Relaxed structures: Si0.59375Ge0.40625/Si0.90625Ge0.09375 on Si(001)

Each layer is strained to the substrate's lattice, and an alloy is one quasirandom cell.

A superlattice of the two layers (Ge21Si75), relaxed in r2SCAN:
96
Lattice="7.682 0 0 0 7.682 0 0 0 33.1154" pbc="T T T"
Ge 7.681 -0.001 0.712
Ge 0 3.842 0.709
Si 3.841 3.844 0.704
Ge 3.843 7.679 0.72
Si 1.917 0.003 2.124
Si 1.947 3.838 2.093
Si 5.735 3.861 2.086
Si 5.766 7.662 2.125
Si 1.926 1.929 3.472
Ge 5.756 1.934 3.497
Si 5.776 5.747 3.474
Si 1.907 5.753 3.45
Si 0.013 5.726 4.827
Si 3.804 1.927 4.878
Si 0.036 1.954 4.859
Ge 3.829 5.757 4.866
Si 3.823 0.027 6.237
Si 0.04 3.849 6.237
Ge 0.015 7.672 6.213
Si 3.802 3.815 6.259
Ge 5.734 0.004 7.631
Ge 5.765 3.837 7.602
Ge 1.946 0 7.687
Si 1.918 3.841 7.657
Ge 5.784 1.93 9.081
Si 1.901 1.953 9.059
Si 1.953 5.727 9.052
Ge 5.725 5.751 9.074
Ge 0.035 5.757 10.449
Si 0.032 1.927 10.457
Ge 3.808 1.956 10.488
Si 3.804 5.726 10.481
Ge 0.02 0.028 11.881
Ge 0.013 3.816 11.891
Si 3.826 3.87 11.906
Ge 3.822 7.651 11.889
Si 1.917 0.004 13.317
Si 1.939 3.839 13.3
Si 5.742 3.862 13.256
Si 5.766 7.662 13.264
Si 5.789 5.76 14.629
Si 1.93 1.925 14.673
Ge 5.752 1.923 14.651
Si 1.894 5.759 14.651
Si 0.018 1.925 16.038
Ge 3.846 5.762 16.024
Si 7.677 5.757 16.027
Si 3.822 1.921 16.058
Si 3.843 0.018 17.42
Si 7.68 -0.001 17.388
Si 0 3.842 17.4
Si 3.841 3.824 17.422
Si 1.914 0 18.757
Si 5.768 0.004 18.768
Si 1.917 3.841 18.769
Si 5.765 3.837 18.771
Si 1.917 1.914 20.123
Si 5.765 1.92 20.136
Si 1.919 5.768 20.118
Si 5.763 5.762 20.13
Si 0.005 1.915 21.489
Si 3.836 1.915 21.49
Si 0.009 5.765 21.485
Si 3.832 5.766 21.483
Si 0.03 3.84 22.832
Si 3.812 3.844 22.837
Si 0.005 0 22.854
Si 3.836 7.677 22.859
Si 1.917 0.003 24.227
Si 1.917 3.838 24.227
Ge 5.766 3.862 24.205
Si 5.766 7.661 24.206
Si 1.92 1.919 25.6
Ge 5.762 1.893 25.624
Si 1.897 5.762 25.579
Si 5.787 5.786 25.6
Si 0.03 1.915 26.995
Si 3.811 1.917 26.994
Si 0.006 5.768 26.973
Ge 3.837 5.766 26.972
Si 0.005 3.844 28.338
Si 3.831 0.02 28.368
Si 3.837 3.822 28.358
Si 0.011 7.679 28.355
Si 1.922 0 29.729
Si 5.761 0.004 29.709
Si 1.917 3.841 29.712
Si 5.765 3.837 29.702
Si 1.921 1.926 31.082
Si 5.762 1.924 31.072
Si 1.924 5.757 31.076
Si 5.758 5.758 31.066
Si 3.845 1.942 32.441
Si 7.679 1.921 32.423
Si 3.842 5.74 32.436
Si 0 5.761 32.417
